Relaxed structures from a DFT study of the Σ9 (111)/(-1-15)[1-10] asymmetric tilt grain boundary in bcc W

They can include metastable forms and reference structures, such as a clean host or a free molecule. Learned potentials proposed many of the starting structures, and made any amorphous part.

One form of the boundary (W84), relaxed in r2SCAN:
84
Lattice="4.4816 0 0 2.2408 11.6436 0.0113 0 -5.6713 26.2612" pbc="T T T"
W 2.241 0 0
W 4.482 3.881 0.044
W 4.482 6.463 0.904
W 2.241 10.362 0.885
W 2.241 2.577 0.975
W 4.482 9.049 1.733
W 4.482 1.289 1.893
W 2.241 5.17 1.851
W 4.482 3.871 2.747
W 2.241 7.762 2.665
W 2.241 0.027 2.76
W 2.241 10.354 3.625
W 4.482 6.463 3.695
W 2.241 2.523 3.782
W 4.482 9.062 4.319
W 2.241 5.185 4.562
W 4.482 1.206 4.797
W 2.241 7.73 5.343
W 4.482 3.854 5.363
W 2.241 -0.274 5.533
W 4.482 8.38 6.72
W 2.241 3.522 6.782
W 4.482 -1.05 6.866
W 4.482 5.781 7.245
W 2.241 1.091 7.681
W 2.241 7.957 8.063
W 4.482 3.211 8.235
W 2.241 -1.462 8.585
W 2.241 5.351 8.822
W 4.482 0.633 9.144
W 4.482 7.496 9.509
W 2.241 2.764 9.795
W 4.482 -1.954 10.095
W 4.482 4.926 10.383
W 2.241 0.195 10.7
W 2.241 7.081 11.015
W 4.482 2.349 11.302
W 2.241 -2.395 11.616
W 2.241 4.503 11.9
W 4.482 -0.226 12.212
W 4.482 6.655 12.527
W 2.241 1.922 12.835
W 4.482 -2.823 13.133
W 4.482 4.075 13.431
W 2.241 -0.657 13.74
W 2.241 6.224 14.055
W 4.482 1.495 14.367
W 4.482 8.392 14.65
W 2.241 3.648 14.964
W 4.482 -1.083 15.251
W 4.482 5.803 15.566
W 2.241 1.072 15.884
W 2.241 7.952 16.172
W 4.482 3.233 16.472
W 2.241 -1.499 16.758
W 2.241 5.365 17.123
W 4.482 0.647 17.445
W 4.482 7.46 17.682
W 2.241 2.786 18.031
W 4.482 -1.959 18.204
W 4.482 4.907 18.586
W 2.241 0.217 19.022
W 2.241 7.048 19.4
W 2.241 -2.382 19.547
W 4.482 2.475 19.484
W 4.482 6.272 20.734
W 4.482 -1.732 20.923
W 2.241 2.143 20.904
W 2.241 4.792 21.47
W 4.482 0.813 21.705
W 2.241 -3.064 21.948
W 4.482 3.475 22.485
W 4.482 -4.357 22.642
W 2.241 -0.465 22.571
W 2.241 2.126 23.52
W 4.482 5.971 23.507
W 4.482 -1.764 23.602
W 4.482 0.827 24.416
W 2.241 4.709 24.373
W 2.241 -3.051 24.534
W 4.482 3.421 25.291
W 4.482 -4.364 25.381
W 2.241 -0.466 25.363
W 2.241 2.117 26.223

One form of the boundary (W86), relaxed in r2SCAN:
86
Lattice="4.4816 0 0 2.2408 11.6436 0.0089 -2.2408 3.8664 26.8922" pbc="T T T"
W 3.361 3.24 0.436
W 5.602 7.116 0.494
W 3.361 10.99 0.476
W 1.12 1.938 1.331
W 3.361 5.827 1.387
W 5.602 9.696 1.403
W 1.12 4.536 2.235
W 3.361 0.641 2.252
W 3.361 8.415 2.341
W 3.361 3.241 3.159
W 1.12 7.127 3.236
W 3.361 10.994 3.196
W 1.12 1.908 4.061
W 3.361 5.828 4.203
W 5.602 9.716 4.201
W 1.12 4.416 4.816
W 5.602 12.339 4.886
W 3.361 8.475 5.108
W 3.361 11.041 5.939
W 1.12 7.255 6.012
W 3.361 3.161 6.123
W 1.12 4.956 7.181
W 5.602 11.867 7.348
W 3.361 7.041 7.531
W 1.12 2.369 7.637
W 1.12 9.257 7.951
W 3.361 4.519 8.511
W 3.361 11.427 8.72
W 1.12 6.726 9.098
W 3.361 1.964 9.322
W 3.361 8.85 9.552
W 1.12 4.073 10.006
W 1.12 10.98 10.218
W 3.361 6.255 10.594
W 3.361 13.146 10.834
W 1.12 8.415 11.144
W 3.361 3.655 11.491
W 3.361 10.563 11.738
W 1.12 5.821 12.108
W 1.12 12.718 12.359
W 3.361 7.989 12.665
W 1.12 3.235 13.015
W 1.12 10.138 13.273
W 3.361 5.392 13.616
W 3.361 12.295 13.874
W 1.12 7.542 14.224
W 3.361 2.812 14.53
W 3.361 9.71 14.781
W 1.12 4.968 15.151
W 1.12 11.876 15.398
W 3.361 7.115 15.745
W 1.12 2.384 16.055
W 1.12 9.276 16.295
W 3.361 4.551 16.671
W 3.361 11.457 16.883
W 1.12 6.681 17.337
W 1.12 13.567 17.567
W 3.361 8.804 17.791
W 1.12 4.104 18.17
W 1.12 11.012 18.378
W 3.361 6.274 18.938
W 3.361 13.162 19.252
W 1.12 8.489 19.358
W -1.12 3.664 19.541
W 3.361 10.575 19.708
W 1.12 12.37 20.766
W 3.361 8.276 20.877
W 1.12 4.489 20.951
W 1.12 7.056 21.781
W -1.12 3.192 22.003
W 3.361 11.115 22.073
W -1.12 5.814 22.688
W 1.12 9.702 22.687
W 3.361 13.622 22.828
W 1.12 4.536 23.693
W 3.361 8.404 23.654
W 1.12 12.29 23.73
W 1.12 7.115 24.549
W 1.12 14.89 24.637
W 3.361 10.994 24.654
W -1.12 5.834 25.486
W 1.12 9.704 25.502
W 3.361 13.593 25.558
W 1.12 4.541 26.413
W -1.12 8.414 26.395
W 1.12 12.291 26.453

One form of the boundary (W88), relaxed in r2SCAN:
88
Lattice="4.4816 0 0 2.2408 11.6436 0.0026 -2.2408 -0.7892 27.5219" pbc="T T T"
W 3.361 7.117 0.412
W 5.602 10.995 0.44
W 1.12 3.232 0.501
W 3.361 9.707 1.296
W 3.361 1.944 1.444
W 1.12 5.818 1.368
W 5.602 8.41 2.229
W 1.12 0.661 2.306
W 3.361 4.512 2.308
W 3.361 7.086 3.174
W 5.602 11.013 3.242
W 1.12 3.225 3.331
W 3.361 9.647 3.857
W 1.12 5.851 4.001
W 3.361 1.952 4.211
W 3.361 4.544 5.045
W 1.12 0.675 5.104
W 5.602 8.358 5.064
W 3.361 7.194 6.021
W 3.361 9.917 6.28
W 1.12 5.278 6.507
W 3.361 0.399 6.606
W 1.12 2.63 7.035
W 5.602 9.485 7.591
W 3.361 4.788 7.862
W 1.12 0.081 8.17
W 1.12 6.968 8.467
W 3.361 2.213 8.646
W 3.361 9.064 9.083
W 1.12 4.335 9.332
W 5.602 11.253 9.668
W 3.361 6.503 9.942
W 1.12 1.769 10.225
W 1.12 8.648 10.584
W 3.361 3.91 10.85
W 3.361 10.819 11.186
W 1.12 6.063 11.483
W 3.361 1.345 11.757
W 3.361 8.229 12.101
W 1.12 3.488 12.381
W 1.12 10.386 12.7
W 3.361 5.646 12.989
W 1.12 0.904 13.292
W 1.12 7.802 13.629
W 3.361 3.059 13.893
W 3.361 9.957 14.23
W 1.12 5.214 14.533
W 3.361 0.475 14.822
W 3.361 7.373 15.141
W 1.12 2.632 15.421
W 1.12 9.516 15.765
W 3.361 4.798 16.039
W 1.12 0.041 16.336
W 1.12 6.95 16.672
W 3.361 2.213 16.938
W 3.361 9.092 17.297
W 1.12 4.357 17.58
W -1.12 -0.392 17.854
W 3.361 6.526 18.19
W 1.12 1.796 18.439
W 1.12 8.648 18.876
W 3.361 3.893 19.055
W 3.361 10.779 19.352
W 1.12 6.072 19.66
W -1.12 1.376 19.931
W 3.361 8.23 20.487
W 1.12 10.461 20.916
W 3.361 5.583 21.015
W 1.12 0.944 21.242
W 1.12 3.666 21.501
W 3.361 10.185 22.418
W -1.12 2.502 22.458
W 1.12 6.317 22.477
W 1.12 8.908 23.311
W 3.361 5.009 23.521
W 1.12 1.214 23.665
W 3.361 7.636 24.191
W -1.12 -0.153 24.28
W 1.12 3.775 24.348
W 1.12 6.348 25.214
W 3.361 10.2 25.216
W -1.12 2.45 25.293
W 1.12 8.916 26.078
W 1.12 1.154 26.227
W 3.361 5.043 26.154
W 3.361 7.629 27.021
W -1.12 -0.134 27.082
W 1.12 3.744 27.11

One form of the boundary (W176), relaxed in r2SCAN:
176
Lattice="8.9633 0 -0.0021 -2.2408 11.6436 0.0117 2.2495 1.1249 27.4995" pbc="T T T"
W 1.133 3.25 0.452
W 5.589 3.25 0.45
W -1.12 7.114 0.495
W 3.361 7.107 0.485
W 1.121 10.988 0.474
W 5.602 10.984 0.473
W 7.843 1.943 1.33
W 3.361 1.957 1.35
W 1.134 5.823 1.384
W 5.588 5.822 1.383
W -1.12 9.69 1.389
W 3.361 9.684 1.387
W 1.131 0.644 2.238
W 5.592 0.643 2.236
W 7.843 4.53 2.208
W 3.361 4.546 2.341
W 1.127 8.402 2.335
W 5.596 8.398 2.333
W 1.152 3.257 3.182
W 5.57 3.258 3.181
W 3.36 7.109 3.24
W 7.844 7.116 3.199
W 1.121 10.996 3.175
W 5.602 10.979 3.171
W 7.843 1.888 4.026
W 3.362 1.977 4.129
W 1.144 5.797 4.232
W 5.577 5.794 4.229
W -1.117 9.695 4.194
W 3.358 9.706 4.197
W 7.842 4.41 4.742
W 1.123 0.674 4.827
W 5.599 0.678 4.826
W 1.144 8.44 5.076
W 5.579 8.439 5.073
W 3.361 4.46 5.243
W 3.361 7.111 5.947
W 7.843 7.188 5.912
W 1.121 11.011 5.882
W 5.603 10.994 5.881
W 1.095 3.06 6.067
W 5.628 3.064 6.068
W 7.845 4.865 7.104
W -1.113 11.775 7.265
W 3.358 11.773 7.263
W 3.362 2.329 7.445
W 1.116 6.943 7.417
W 5.607 6.942 7.416
W 7.843 2.264 7.517
W 3.363 9.171 7.806
W 7.845 9.169 7.818
W 1.223 4.458 8.296
W 5.503 4.458 8.296
W 5.604 11.343 8.625
W 1.122 11.351 8.627
W 3.361 6.616 8.865
W 7.844 6.67 8.961
W 1.13 1.911 9.187
W 5.596 1.908 9.187
W 1.129 8.768 9.422
W 5.596 8.765 9.423
W 3.364 4.012 9.787
W 7.843 4.005 9.831
W -1.12 10.904 10.098
W 3.363 10.9 10.093
W 1.134 6.167 10.427
W 5.591 6.169 10.427
W 3.363 1.428 10.7
W 7.844 1.436 10.697
W 3.361 8.331 10.988
W 7.846 8.345 11.004
W 1.129 3.584 11.315
W 5.596 3.584 11.317
W 1.125 10.485 11.613
W 5.6 10.483 11.613
W 3.363 5.746 11.934
W 7.844 5.743 11.938
W 1.121 0.998 12.226
W 5.604 0.999 12.227
W 1.123 7.911 12.511
W 5.603 7.911 12.512
W 3.363 3.163 12.835
W 7.843 3.159 12.845
W 3.36 10.06 13.135
W 7.847 10.063 13.141
W 1.121 5.315 13.454
W 5.604 5.316 13.454
W 3.364 0.577 13.74
W 7.843 0.574 13.747
W 3.362 7.479 14.045
W 7.845 7.48 14.045
W 1.119 2.732 14.358
W 5.606 2.735 14.364
W 1.122 9.636 14.654
W 5.603 9.632 14.664
W 3.363 4.884 14.987
W 7.843 4.884 14.988
W 3.362 11.796 15.272
W 7.845 11.797 15.273
W 5.603 7.049 15.565
W 1.122 7.052 15.561
W 3.365 2.312 15.886
W 7.841 2.31 15.886
W 3.369 9.211 16.182
W 7.837 9.211 16.184
W 1.12 4.45 16.495
W 5.605 4.464 16.511
W 1.121 11.359 16.802
W 5.602 11.367 16.799
W 3.375 6.627 17.072
W 7.831 6.628 17.072
W 5.602 1.895 17.406
W 10.086 1.892 17.401
W 1.122 8.79 17.668
W 5.602 8.783 17.712
W 3.369 4.03 18.076
W 7.837 4.027 18.077
W 3.369 10.887 18.312
W 7.836 10.884 18.312
W 1.122 6.125 18.538
W 5.604 6.179 18.634
W 7.844 1.444 18.872
W 3.361 1.452 18.874
W 3.462 8.337 19.203
W 7.743 8.337 19.203
W 1.121 3.626 19.681
W 5.603 3.624 19.693
W 1.122 10.531 19.982
W 3.358 5.853 20.082
W 7.85 5.852 20.082
W 5.603 10.466 20.053
W 5.607 1.022 20.236
W 10.079 1.02 20.234
W 1.12 7.93 20.395
W 3.338 9.731 21.431
W 7.87 9.735 21.432
W 3.363 1.801 21.618
W 7.844 1.784 21.617
W 1.123 5.607 21.587
W 5.605 5.684 21.552
W 5.604 8.335 22.256
W 3.387 4.356 22.426
W 7.821 4.355 22.423
W 3.366 12.117 22.673
W 7.843 12.121 22.672
W 1.124 8.385 22.757
W 5.607 3.089 23.301
W 10.083 3.1 23.305
W 3.389 7.001 23.27
W 7.822 6.998 23.267
W 5.604 10.818 23.37
W 1.123 10.907 23.473
W 3.364 1.816 24.328
W 7.845 1.799 24.324
W 1.122 5.679 24.3
W 5.605 5.686 24.259
W 3.395 9.537 24.318
W 7.814 9.538 24.317
W 3.369 4.397 25.166
W 7.839 4.393 25.164
W 5.604 8.249 25.157
W 1.123 8.265 25.291
W 3.374 12.152 25.263
W 7.835 12.151 25.261
W 5.605 3.111 26.112
W 10.086 3.105 26.11
W 3.377 6.973 26.116
W 7.832 6.972 26.115
W 5.605 10.838 26.149
W 1.123 10.852 26.169
W 3.364 1.811 27.026
W 7.844 1.807 27.025
W 5.605 5.688 27.014
W 10.085 5.681 27.003
W 3.377 9.545 27.049
W 7.832 9.545 27.047
